Relaxed structures from a DFT study of the reaction SiH2Cl2(g) → SiH2Cl* + Cl* (dissociative adsorption) at two neighbouring atoms of a step's edge (bare Si and bare Si) on otherwise H-covered Si(001)-2×1 with unrebonded SB steps

They can include metastable forms and reference structures, such as a clean host or a free molecule. Learned potentials proposed many of the starting structures, and made any amorphous part.

A slab (Cl2H100Si205, net moment 2 μB), relaxed in r2SCAN+rVV10 with the first 128 atoms held:
307
Lattice="15.3748 0 0 0 30.7495 0 0 0 25" pbc="T T F"
H 1.922 0.789 6
H 5.766 0.789 6
H 9.609 0.789 6
H 13.453 0.789 6
H 1.922 3.055 6
H 5.766 3.055 6
H 9.609 3.055 6
H 13.453 3.055 6
H 1.922 4.633 6
H 5.766 4.633 6
H 9.609 4.633 6
H 13.453 4.633 6
H 1.922 6.899 6
H 5.766 6.899 6
H 9.609 6.899 6
H 13.453 6.899 6
H 1.922 8.476 6
H 5.766 8.476 6
H 9.609 8.476 6
H 13.453 8.476 6
H 1.922 10.742 6
H 5.766 10.742 6
H 9.609 10.742 6
H 13.453 10.742 6
H 1.922 12.32 6
H 5.766 12.32 6
H 9.609 12.32 6
H 13.453 12.32 6
H 1.922 14.586 6
H 5.766 14.586 6
H 9.609 14.586 6
H 13.453 14.586 6
H 1.922 16.164 6
H 5.766 16.164 6
H 9.609 16.164 6
H 13.453 16.164 6
H 1.922 18.43 6
H 5.766 18.43 6
H 9.609 18.43 6
H 13.453 18.43 6
H 1.922 20.007 6
H 5.766 20.007 6
H 9.609 20.007 6
H 13.453 20.007 6
H 1.922 22.273 6
H 5.766 22.273 6
H 9.609 22.273 6
H 13.453 22.273 6
H 1.922 23.851 6
H 5.766 23.851 6
H 9.609 23.851 6
H 13.453 23.851 6
H 1.922 26.117 6
H 5.766 26.117 6
H 9.609 26.117 6
H 13.453 26.117 6
H 1.922 27.695 6
H 5.766 27.695 6
H 9.609 27.695 6
H 13.453 27.695 6
H 1.922 29.961 6
H 5.766 29.961 6
H 9.609 29.961 6
H 13.453 29.961 6
Si 1.922 1.922 6.968
Si 5.766 1.922 6.968
Si 9.609 1.922 6.968
Si 13.453 1.922 6.968
Si 1.922 5.766 6.968
Si 5.766 5.766 6.968
Si 9.609 5.766 6.968
Si 13.453 5.766 6.968
Si 1.922 9.609 6.968
Si 5.766 9.609 6.968
Si 9.609 9.609 6.968
Si 13.453 9.609 6.968
Si 1.922 13.453 6.968
Si 5.766 13.453 6.968
Si 9.609 13.453 6.968
Si 13.453 13.453 6.968
Si 1.922 17.297 6.968
Si 5.766 17.297 6.968
Si 9.609 17.297 6.968
Si 13.453 17.297 6.968
Si 1.922 21.14 6.968
Si 5.766 21.14 6.968
Si 9.609 21.14 6.968
Si 13.453 21.14 6.968
Si 1.922 24.984 6.968
Si 5.766 24.984 6.968
Si 9.609 24.984 6.968
Si 13.453 24.984 6.968
Si 1.922 28.828 6.968
Si 5.766 28.828 6.968
Si 9.609 28.828 6.968
Si 13.453 28.828 6.968
Si 0 1.922 8.327
Si 3.844 1.922 8.327
Si 7.687 1.922 8.327
Si 11.531 1.922 8.327
Si 0 5.766 8.327
Si 3.844 5.766 8.327
Si 7.687 5.766 8.327
Si 11.531 5.766 8.327
Si 0 9.609 8.327
Si 3.844 9.609 8.327
Si 7.687 9.609 8.327
Si 11.531 9.609 8.327
Si 0 13.453 8.327
Si 3.844 13.453 8.327
Si 7.687 13.453 8.327
Si 11.531 13.453 8.327
Si 0 17.297 8.327
Si 3.844 17.297 8.327
Si 7.687 17.297 8.327
Si 11.531 17.297 8.327
Si 0 21.14 8.327
Si 3.844 21.14 8.327
Si 7.687 21.14 8.327
Si 11.531 21.14 8.327
Si 0 24.984 8.327
Si 3.844 24.984 8.327
Si 7.687 24.984 8.327
Si 11.531 24.984 8.327
Si 0 28.828 8.327
Si 3.844 28.828 8.327
Si 7.687 28.828 8.327
Si 11.531 28.828 8.327
Si 0 0.002 9.624
Si 3.844 0.002 9.624
Si 7.687 0.002 9.624
Si 11.531 0.002 9.624
Si -0.002 7.686 9.625
Si 3.843 7.686 9.625
Si 7.686 7.685 9.624
Si 11.53 7.685 9.625
Si 0.001 3.844 9.745
Si 3.843 3.844 9.746
Si 7.687 3.843 9.745
Si 11.53 3.844 9.746
Si 3.861 11.514 9.714
Si 7.671 11.513 9.714
Si 11.548 11.514 9.715
Si 15.357 11.513 9.716
Si 3.866 15.373 9.683
Si 7.664 15.372 9.685
Si 11.556 15.369 9.688
Si 15.358 15.374 9.683
Si 3.879 19.218 9.683
Si 7.655 19.217 9.684
Si 11.565 19.217 9.684
Si 15.341 19.218 9.683
Si 3.864 23.065 9.686
Si 7.667 23.065 9.686
Si 11.551 23.065 9.686
Si 15.355 23.065 9.686
Si 3.861 26.923 9.714
Si 7.67 26.923 9.714
Si 11.548 26.923 9.714
Si 15.358 26.923 9.714
Si 1.922 0.021 10.932
Si 5.765 0.006 10.932
Si 9.609 0.02 10.932
Si 13.453 0.006 10.932
Si 1.921 7.667 10.933
Si 5.764 7.68 10.933
Si 9.607 7.663 10.93
Si 13.451 7.68 10.935
Si 1.925 15.333 10.989
Si 9.609 15.325 10.988
Si 1.922 19.219 10.954
Si 9.61 19.212 10.958
Si 1.922 23.11 10.995
Si 9.609 23.107 10.993
Si 1.922 11.443 11.052
Si 9.609 11.437 11.05
Si 5.766 11.514 11.14
Si 13.452 11.511 11.143
Si 5.766 15.385 11.101
Si 13.459 15.385 11.1
Si 5.767 19.216 11.127
Si 13.453 19.215 11.128
Si 5.766 23.051 11.1
Si 13.453 23.05 11.1
Si 5.765 26.919 11.14
Si 13.453 26.919 11.14
Si 1.922 26.994 11.052
Si 9.609 26.993 11.051
Si 1.922 3.844 11.154
Si 5.765 3.844 11.152
Si 9.608 3.842 11.153
Si 13.453 3.843 11.151
Si 1.93 13.389 12.324
Si 9.6 13.371 12.335
Si 1.923 17.287 12.269
Si 9.61 17.275 12.275
Si 9.609 21.149 12.268
Si 1.922 21.151 12.268
Si 1.922 25.055 12.334
Si 9.609 25.053 12.333
Si 1.922 1.831 12.417
Si 5.765 1.825 12.412
Si 9.609 1.83 12.416
Si 13.453 1.825 12.411
Si 1.921 5.857 12.417
Si 5.765 5.863 12.413
Si 9.605 5.854 12.416
Si 13.452 5.86 12.412
Si 1.92 9.488 12.401
Si 5.764 9.501 12.408
Si 9.606 9.483 12.395
Si 13.449 9.499 12.416
Si 1.922 28.95 12.399
Si 5.765 28.935 12.407
Si 9.609 28.948 12.399
Si 13.453 28.934 12.408
Si 5.765 13.472 12.5
Si 13.461 13.474 12.498
Si 5.768 17.291 12.525
Si 13.452 17.29 12.529
Si 5.766 21.142 12.522
Si 13.453 21.142 12.522
Si 5.765 24.956 12.495
Si 13.453 24.955 12.495
Si -0.001 1.21 13.629
Si 3.844 1.21 13.629
Si 7.686 1.209 13.629
Si 11.532 1.209 13.629
Si 3.843 6.478 13.63
Si 7.685 6.481 13.631
Si 11.529 6.472 13.627
Si 15.373 6.476 13.631
Si 0 8.888 13.629
Si 3.842 8.889 13.625
Si 7.687 8.895 13.625
Si 11.521 8.882 13.623
Si 0 29.548 13.624
Si 3.843 29.548 13.624
Si 7.688 29.547 13.624
Si 11.531 29.547 13.624
Si 7.759 13.524 13.744
Si 11.454 13.55 13.719
Si 0.087 13.489 13.763
Si 3.772 13.479 13.77
Si 0.113 17.298 13.764
Si 3.735 17.298 13.762
Si 7.8 17.298 13.767
Si 11.42 17.302 13.77
Si 0.111 21.14 13.762
Si 3.733 21.14 13.761
Si 7.799 21.143 13.761
Si 11.42 21.146 13.761
Si 0.071 24.957 13.769
Si 3.773 24.957 13.768
Si 7.758 24.959 13.767
Si 11.46 24.96 13.767
H 0.139 12.265 14.626
H 3.744 12.26 14.638
H 0.087 26.174 14.64
H 3.757 26.174 14.64
H 7.775 26.178 14.637
H 11.443 26.181 14.634
H 3.847 1.738 15.025
H 7.684 1.737 15.026
H 11.534 1.737 15.025
H 15.371 1.738 15.025
H 3.845 5.949 15.026
H 11.531 5.944 15.024
H 15.371 5.947 15.027
H 7.683 5.952 15.027
H 0.012 9.42 15.024
H 3.835 9.42 15.02
H 7.698 9.432 15.018
H 11.493 9.401 15.022
Si 0.724 15.39 15.001
Si 3.134 15.388 14.999
Si 8.405 15.385 15.013
Si 10.809 15.39 15.011
Si 0.72 19.22 14.981
Si 3.127 19.219 14.98
Si 8.407 19.224 14.981
Si 10.813 19.229 14.981
Si 0.717 23.05 14.996
Si 3.128 23.05 14.996
Si 8.404 23.053 14.996
Si 10.814 23.055 14.997
H 0.008 29.018 15.019
H 3.836 29.018 15.019
H 7.695 29.017 15.019
H 11.523 29.017 15.019
H 13.237 11.18 15.226
H 13.442 13.439 16.183
Si 13.193 12.009 16.442
H 0.184 15.398 16.393
H 3.673 15.405 16.39
H 7.858 15.411 16.4
H 11.365 15.39 16.395
H 0.183 19.219 16.374
H 3.664 19.219 16.373
H 7.869 19.224 16.374
H 11.35 19.229 16.374
H 0.181 23.031 16.389
H 3.664 23.031 16.389
H 7.867 23.034 16.389
H 11.351 23.033 16.389
Cl 11.349 11.817 17.303
Cl 14.629 11.337 17.733

A slab (Cl2H100Si205, net moment 2 μB), relaxed in r2SCAN+rVV10 with the first 128 atoms held:
307
Lattice="15.3748 0 0 0 30.7495 0 0 0 25" pbc="T T F"
H 1.922 0.789 6
H 5.766 0.789 6
H 9.609 0.789 6
H 13.453 0.789 6
H 1.922 3.055 6
H 5.766 3.055 6
H 9.609 3.055 6
H 13.453 3.055 6
H 1.922 4.633 6
H 5.766 4.633 6
H 9.609 4.633 6
H 13.453 4.633 6
H 1.922 6.899 6
H 5.766 6.899 6
H 9.609 6.899 6
H 13.453 6.899 6
H 1.922 8.476 6
H 5.766 8.476 6
H 9.609 8.476 6
H 13.453 8.476 6
H 1.922 10.742 6
H 5.766 10.742 6
H 9.609 10.742 6
H 13.453 10.742 6
H 1.922 12.32 6
H 5.766 12.32 6
H 9.609 12.32 6
H 13.453 12.32 6
H 1.922 14.586 6
H 5.766 14.586 6
H 9.609 14.586 6
H 13.453 14.586 6
H 1.922 16.164 6
H 5.766 16.164 6
H 9.609 16.164 6
H 13.453 16.164 6
H 1.922 18.43 6
H 5.766 18.43 6
H 9.609 18.43 6
H 13.453 18.43 6
H 1.922 20.007 6
H 5.766 20.007 6
H 9.609 20.007 6
H 13.453 20.007 6
H 1.922 22.273 6
H 5.766 22.273 6
H 9.609 22.273 6
H 13.453 22.273 6
H 1.922 23.851 6
H 5.766 23.851 6
H 9.609 23.851 6
H 13.453 23.851 6
H 1.922 26.117 6
H 5.766 26.117 6
H 9.609 26.117 6
H 13.453 26.117 6
H 1.922 27.695 6
H 5.766 27.695 6
H 9.609 27.695 6
H 13.453 27.695 6
H 1.922 29.961 6
H 5.766 29.961 6
H 9.609 29.961 6
H 13.453 29.961 6
Si 1.922 1.922 6.968
Si 5.766 1.922 6.968
Si 9.609 1.922 6.968
Si 13.453 1.922 6.968
Si 1.922 5.766 6.968
Si 5.766 5.766 6.968
Si 9.609 5.766 6.968
Si 13.453 5.766 6.968
Si 1.922 9.609 6.968
Si 5.766 9.609 6.968
Si 9.609 9.609 6.968
Si 13.453 9.609 6.968
Si 1.922 13.453 6.968
Si 5.766 13.453 6.968
Si 9.609 13.453 6.968
Si 13.453 13.453 6.968
Si 1.922 17.297 6.968
Si 5.766 17.297 6.968
Si 9.609 17.297 6.968
Si 13.453 17.297 6.968
Si 1.922 21.14 6.968
Si 5.766 21.14 6.968
Si 9.609 21.14 6.968
Si 13.453 21.14 6.968
Si 1.922 24.984 6.968
Si 5.766 24.984 6.968
Si 9.609 24.984 6.968
Si 13.453 24.984 6.968
Si 1.922 28.828 6.968
Si 5.766 28.828 6.968
Si 9.609 28.828 6.968
Si 13.453 28.828 6.968
Si 0 1.922 8.327
Si 3.844 1.922 8.327
Si 7.687 1.922 8.327
Si 11.531 1.922 8.327
Si 0 5.766 8.327
Si 3.844 5.766 8.327
Si 7.687 5.766 8.327
Si 11.531 5.766 8.327
Si 0 9.609 8.327
Si 3.844 9.609 8.327
Si 7.687 9.609 8.327
Si 11.531 9.609 8.327
Si 0 13.453 8.327
Si 3.844 13.453 8.327
Si 7.687 13.453 8.327
Si 11.531 13.453 8.327
Si 0 17.297 8.327
Si 3.844 17.297 8.327
Si 7.687 17.297 8.327
Si 11.531 17.297 8.327
Si 0 21.14 8.327
Si 3.844 21.14 8.327
Si 7.687 21.14 8.327
Si 11.531 21.14 8.327
Si 0 24.984 8.327
Si 3.844 24.984 8.327
Si 7.687 24.984 8.327
Si 11.531 24.984 8.327
Si 0 28.828 8.327
Si 3.844 28.828 8.327
Si 7.687 28.828 8.327
Si 11.531 28.828 8.327
Si 0 0.002 9.624
Si 3.844 0.002 9.624
Si 7.687 0.002 9.624
Si 11.531 0.002 9.624
Si -0.002 7.686 9.625
Si 3.842 7.686 9.625
Si 7.686 7.685 9.624
Si 11.53 7.686 9.625
Si 0.001 3.844 9.745
Si 3.843 3.844 9.746
Si 7.687 3.843 9.745
Si 11.53 3.844 9.746
Si 3.861 11.514 9.714
Si 7.67 11.514 9.714
Si 11.548 11.514 9.715
Si 15.357 11.513 9.716
Si 3.865 15.373 9.683
Si 7.664 15.371 9.685
Si 11.556 15.37 9.687
Si 15.358 15.373 9.683
Si 3.878 19.218 9.683
Si 7.654 19.217 9.683
Si 11.565 19.217 9.684
Si 15.341 19.218 9.683
Si 3.864 23.065 9.686
Si 7.667 23.065 9.686
Si 11.551 23.065 9.686
Si 15.355 23.065 9.686
Si 3.861 26.923 9.714
Si 7.67 26.923 9.714
Si 11.548 26.923 9.714
Si 15.358 26.923 9.714
Si 1.922 0.021 10.932
Si 5.765 0.006 10.932
Si 9.609 0.02 10.932
Si 13.453 0.006 10.932
Si 1.92 7.667 10.933
Si 5.764 7.68 10.933
Si 9.607 7.663 10.93
Si 13.452 7.681 10.935
Si 9.609 11.437 11.05
Si 1.925 15.333 10.99
Si 9.609 15.328 10.987
Si 1.922 19.219 10.954
Si 9.61 19.214 10.957
Si 1.922 23.11 10.995
Si 9.609 23.108 10.994
Si 1.922 11.443 11.052
Si 5.766 11.514 11.14
Si 13.452 11.512 11.143
Si 5.765 15.385 11.101
Si 13.459 15.387 11.099
Si 5.767 19.217 11.126
Si 13.453 19.216 11.128
Si 5.766 23.051 11.1
Si 13.453 23.051 11.1
Si 5.765 26.919 11.14
Si 13.453 26.919 11.14
Si 1.922 26.994 11.052
Si 9.609 26.993 11.052
Si 1.921 3.844 11.154
Si 5.765 3.844 11.152
Si 9.608 3.842 11.153
Si 13.453 3.843 11.151
Si 1.93 13.389 12.325
Si 9.605 13.372 12.336
Si 1.923 17.288 12.269
Si 9.61 17.278 12.273
Si 9.609 21.149 12.268
Si 1.922 21.151 12.268
Si 1.922 25.055 12.334
Si 9.609 25.054 12.333
Si 1.922 1.831 12.416
Si 5.765 1.825 12.411
Si 9.609 1.83 12.416
Si 13.453 1.825 12.411
Si 1.921 5.857 12.417
Si 5.765 5.863 12.413
Si 9.605 5.854 12.416
Si 13.453 5.86 12.412
Si 1.92 9.488 12.401
Si 5.764 9.501 12.408
Si 9.606 9.484 12.395
Si 13.449 9.5 12.416
Si 1.922 28.95 12.399
Si 5.765 28.935 12.407
Si 9.609 28.949 12.399
Si 13.453 28.934 12.408
Si 5.763 13.473 12.5
Si 13.462 13.475 12.497
Si 5.767 17.292 12.525
Si 13.453 17.291 12.528
Si 5.766 21.142 12.522
Si 13.453 21.142 12.522
Si 5.765 24.956 12.496
Si 13.453 24.956 12.496
Si -0.001 1.21 13.629
Si 3.844 1.21 13.629
Si 7.686 1.21 13.629
Si 11.532 1.21 13.629
Si 3.843 6.478 13.63
Si 7.685 6.481 13.631
Si 11.529 6.472 13.627
Si 15.373 6.477 13.631
Si 0 8.889 13.629
Si 3.842 8.889 13.625
Si 7.687 8.895 13.625
Si 11.521 8.882 13.624
Si 0 29.548 13.624
Si 3.843 29.548 13.624
Si 7.688 29.548 13.624
Si 11.531 29.548 13.624
Si 7.76 13.53 13.739
Si 11.457 13.544 13.723
Si 0.087 13.489 13.763
Si 3.771 13.479 13.772
Si 0.113 17.298 13.765
Si 3.734 17.298 13.763
Si 7.799 17.298 13.766
Si 11.42 17.301 13.767
Si 0.111 21.14 13.762
Si 3.733 21.14 13.761
Si 7.799 21.142 13.761
Si 11.42 21.144 13.761
Si 0.071 24.957 13.769
Si 3.773 24.957 13.768
Si 7.758 24.958 13.768
Si 11.46 24.96 13.768
H 0.136 12.265 14.628
H 3.745 12.26 14.639
H 0.087 26.174 14.64
H 3.757 26.174 14.64
H 7.775 26.177 14.638
H 11.443 26.179 14.636
H 3.847 1.738 15.025
H 7.684 1.738 15.025
H 11.534 1.738 15.025
H 15.371 1.738 15.025
H 3.845 5.949 15.026
H 11.531 5.945 15.024
H 15.371 5.947 15.027
H 7.684 5.952 15.027
H 0.012 9.42 15.025
H 3.835 9.42 15.02
H 7.698 9.432 15.017
H 11.493 9.399 15.023
Si 0.723 15.39 15.002
Si 3.133 15.388 15
Si 8.408 15.387 15.012
Si 10.812 15.39 15.008
Si 0.719 19.22 14.981
Si 3.127 19.219 14.98
Si 8.407 19.223 14.981
Si 10.813 19.226 14.981
Si 0.717 23.05 14.996
Si 3.128 23.05 14.996
Si 8.404 23.052 14.996
Si 10.815 23.054 14.997
H 0.008 29.018 15.019
H 3.836 29.018 15.019
H 7.695 29.017 15.019
H 11.523 29.018 15.019
H 13.231 11.181 15.224
H 13.419 13.445 16.174
Si 13.161 12.017 16.434
H 0.182 15.398 16.393
H 3.671 15.406 16.392
H 7.86 15.412 16.4
H 11.366 15.397 16.394
H 0.183 19.219 16.374
H 3.664 19.219 16.373
H 7.869 19.223 16.374
H 11.351 19.225 16.374
H 0.18 23.031 16.389
H 3.664 23.031 16.389
H 7.867 23.032 16.389
H 11.352 23.033 16.389
Cl 11.299 11.831 17.26
Cl 14.57 11.351 17.757

A slab (Cl2H100Si205, net moment 2 μB), relaxed in r2SCAN+rVV10 with the first 128 atoms held:
307
Lattice="15.3748 0 0 0 30.7495 0 0 0 25" pbc="T T F"
H 1.922 0.789 6
H 5.766 0.789 6
H 9.609 0.789 6
H 13.453 0.789 6
H 1.922 3.055 6
H 5.766 3.055 6
H 9.609 3.055 6
H 13.453 3.055 6
H 1.922 4.633 6
H 5.766 4.633 6
H 9.609 4.633 6
H 13.453 4.633 6
H 1.922 6.899 6
H 5.766 6.899 6
H 9.609 6.899 6
H 13.453 6.899 6
H 1.922 8.476 6
H 5.766 8.476 6
H 9.609 8.476 6
H 13.453 8.476 6
H 1.922 10.742 6
H 5.766 10.742 6
H 9.609 10.742 6
H 13.453 10.742 6
H 1.922 12.32 6
H 5.766 12.32 6
H 9.609 12.32 6
H 13.453 12.32 6
H 1.922 14.586 6
H 5.766 14.586 6
H 9.609 14.586 6
H 13.453 14.586 6
H 1.922 16.164 6
H 5.766 16.164 6
H 9.609 16.164 6
H 13.453 16.164 6
H 1.922 18.43 6
H 5.766 18.43 6
H 9.609 18.43 6
H 13.453 18.43 6
H 1.922 20.007 6
H 5.766 20.007 6
H 9.609 20.007 6
H 13.453 20.007 6
H 1.922 22.273 6
H 5.766 22.273 6
H 9.609 22.273 6
H 13.453 22.273 6
H 1.922 23.851 6
H 5.766 23.851 6
H 9.609 23.851 6
H 13.453 23.851 6
H 1.922 26.117 6
H 5.766 26.117 6
H 9.609 26.117 6
H 13.453 26.117 6
H 1.922 27.695 6
H 5.766 27.695 6
H 9.609 27.695 6
H 13.453 27.695 6
H 1.922 29.961 6
H 5.766 29.961 6
H 9.609 29.961 6
H 13.453 29.961 6
Si 1.922 1.922 6.968
Si 5.766 1.922 6.968
Si 9.609 1.922 6.968
Si 13.453 1.922 6.968
Si 1.922 5.766 6.968
Si 5.766 5.766 6.968
Si 9.609 5.766 6.968
Si 13.453 5.766 6.968
Si 1.922 9.609 6.968
Si 5.766 9.609 6.968
Si 9.609 9.609 6.968
Si 13.453 9.609 6.968
Si 1.922 13.453 6.968
Si 5.766 13.453 6.968
Si 9.609 13.453 6.968
Si 13.453 13.453 6.968
Si 1.922 17.297 6.968
Si 5.766 17.297 6.968
Si 9.609 17.297 6.968
Si 13.453 17.297 6.968
Si 1.922 21.14 6.968
Si 5.766 21.14 6.968
Si 9.609 21.14 6.968
Si 13.453 21.14 6.968
Si 1.922 24.984 6.968
Si 5.766 24.984 6.968
Si 9.609 24.984 6.968
Si 13.453 24.984 6.968
Si 1.922 28.828 6.968
Si 5.766 28.828 6.968
Si 9.609 28.828 6.968
Si 13.453 28.828 6.968
Si 0 1.922 8.327
Si 3.844 1.922 8.327
Si 7.687 1.922 8.327
Si 11.531 1.922 8.327
Si 0 5.766 8.327
Si 3.844 5.766 8.327
Si 7.687 5.766 8.327
Si 11.531 5.766 8.327
Si 0 9.609 8.327
Si 3.844 9.609 8.327
Si 7.687 9.609 8.327
Si 11.531 9.609 8.327
Si 0 13.453 8.327
Si 3.844 13.453 8.327
Si 7.687 13.453 8.327
Si 11.531 13.453 8.327
Si 0 17.297 8.327
Si 3.844 17.297 8.327
Si 7.687 17.297 8.327
Si 11.531 17.297 8.327
Si 0 21.14 8.327
Si 3.844 21.14 8.327
Si 7.687 21.14 8.327
Si 11.531 21.14 8.327
Si 0 24.984 8.327
Si 3.844 24.984 8.327
Si 7.687 24.984 8.327
Si 11.531 24.984 8.327
Si 0 28.828 8.327
Si 3.844 28.828 8.327
Si 7.687 28.828 8.327
Si 11.531 28.828 8.327
Si 0 0.002 9.624
Si 3.844 0.002 9.624
Si 7.687 0.002 9.624
Si 11.531 0.002 9.624
Si 0.001 7.686 9.624
Si 3.844 7.686 9.625
Si 7.688 7.686 9.625
Si 11.531 7.686 9.625
Si 0.002 3.843 9.744
Si 3.844 3.844 9.746
Si 7.688 3.843 9.745
Si 11.53 3.844 9.746
Si 3.86 11.514 9.715
Si 7.672 11.513 9.715
Si 11.548 11.514 9.715
Si 15.357 11.513 9.715
Si 3.861 15.371 9.686
Si 7.662 15.372 9.683
Si 11.556 15.37 9.686
Si 15.357 15.373 9.684
Si 3.878 19.218 9.683
Si 7.654 19.217 9.683
Si 11.565 19.217 9.684
Si 15.34 19.218 9.683
Si 3.864 23.065 9.686
Si 7.667 23.065 9.686
Si 11.551 23.065 9.686
Si 15.355 23.065 9.686
Si 3.861 26.923 9.714
Si 7.67 26.923 9.714
Si 11.548 26.923 9.714
Si 15.358 26.923 9.714
Si 1.922 0.021 10.932
Si 5.766 0.007 10.933
Si 9.609 0.021 10.932
Si 13.453 0.005 10.932
Si 1.922 7.667 10.933
Si 5.766 7.68 10.933
Si 9.609 7.666 10.934
Si 13.455 7.679 10.932
Si 1.921 15.327 10.996
Si 9.607 15.331 10.982
Si 1.922 19.218 10.954
Si 9.61 19.215 10.957
Si 1.922 23.109 10.995
Si 9.609 23.109 10.994
Si 13.455 3.841 11.149
Si 1.921 11.443 11.054
Si 9.61 11.439 11.054
Si 5.767 11.514 11.14
Si 13.452 11.513 11.142
Si 5.764 15.385 11.101
Si 13.458 15.385 11.099
Si 5.766 19.217 11.126
Si 13.453 19.216 11.127
Si 5.765 23.051 11.1
Si 13.453 23.051 11.1
Si 5.765 26.919 11.14
Si 13.453 26.919 11.14
Si 1.922 26.994 11.052
Si 9.609 26.994 11.052
Si 1.922 3.844 11.154
Si 5.766 3.845 11.152
Si 9.608 3.843 11.153
Si 1.919 13.383 12.337
Si 9.604 13.38 12.331
Si 1.921 17.286 12.269
Si 9.61 17.279 12.27
Si 1.922 21.15 12.268
Si 9.609 21.15 12.268
Si 1.922 25.054 12.335
Si 9.609 25.055 12.333
Si 1.922 1.831 12.416
Si 5.766 1.826 12.412
Si 9.609 1.83 12.416
Si 13.453 1.824 12.411
Si 1.922 5.856 12.417
Si 5.767 5.863 12.414
Si 9.607 5.854 12.416
Si 13.456 5.857 12.408
Si 1.921 9.487 12.401
Si 5.766 9.501 12.408
Si 9.611 9.486 12.404
Si 13.456 9.498 12.409
Si 1.922 28.949 12.399
Si 5.766 28.935 12.408
Si 9.609 28.949 12.399
Si 13.453 28.934 12.408
Si 5.759 13.473 12.5
Si 13.462 13.474 12.498
Si 5.765 17.292 12.525
Si 13.453 17.29 12.526
Si 5.765 21.142 12.522
Si 13.453 21.142 12.522
Si 5.765 24.956 12.495
Si 13.453 24.956 12.496
Si -0.001 1.21 13.629
Si 3.845 1.21 13.628
Si 7.687 1.21 13.629
Si 11.532 1.21 13.628
Si 0 6.475 13.63
Si 3.845 6.477 13.63
Si 7.688 6.481 13.633
Si 11.534 6.464 13.623
Si 0.001 8.887 13.628
Si 3.843 8.888 13.625
Si 7.688 8.895 13.628
Si 11.535 8.872 13.619
Si 0.001 29.548 13.624
Si 3.843 29.548 13.624
Si 7.688 29.548 13.624
Si 11.531 29.548 13.623
Si 7.759 13.534 13.736
Si 11.458 13.551 13.716
Si 0.073 13.476 13.779
Si 3.768 13.479 13.774
Si 0.111 17.296 13.764
Si 3.732 17.297 13.764
Si 7.799 17.301 13.762
Si 11.42 17.305 13.765
Si 0.111 21.139 13.762
Si 3.733 21.139 13.762
Si 7.798 21.142 13.761
Si 11.42 21.147 13.76
Si 0.071 24.957 13.769
Si 3.773 24.957 13.769
Si 7.758 24.959 13.768
Si 11.46 24.961 13.768
H 0.094 12.258 14.649
H 3.751 12.261 14.644
H 0.087 26.173 14.64
H 3.757 26.174 14.64
H 7.774 26.177 14.638
H 11.444 26.181 14.636
H 3.847 1.738 15.025
H 7.684 1.738 15.025
H 11.535 1.738 15.025
H 15.372 1.738 15.025
H 3.848 5.949 15.026
H 11.536 5.941 15.021
H 15.371 5.944 15.025
H 7.685 5.952 15.029
H 0.007 9.418 15.022
H 3.837 9.419 15.02
H 7.692 9.433 15.021
H 11.54 9.369 15.025
Si 0.715 15.387 15.003
Si 3.127 15.388 15.001
Si 8.41 15.39 15.008
Si 10.815 15.393 15.006
Si 0.718 19.218 14.981
Si 3.125 19.219 14.981
Si 8.407 19.224 14.981
Si 10.813 19.229 14.981
Si 0.716 23.049 14.996
Si 3.128 23.049 14.996
Si 8.404 23.052 14.996
Si 10.815 23.056 14.996
H 0.008 29.018 15.019
H 3.837 29.018 15.019
H 7.696 29.018 15.019
H 11.524 29.019 15.019
H 9.939 11.331 15.244
H 0.18 15.408 16.395
H 3.666 15.406 16.393
H 7.861 15.416 16.395
H 11.364 15.401 16.393
H 0.182 19.219 16.374
H 3.663 19.219 16.373
H 7.868 19.221 16.374
H 11.351 19.226 16.373
H 0.18 23.031 16.389
H 3.664 23.031 16.389
H 7.867 23.033 16.389
H 11.352 23.034 16.389
Si 10.318 11.619 16.639
Cl 12.357 11.7 16.806
H 9.767 12.9 17.118
Cl 9.605 10.112 17.819
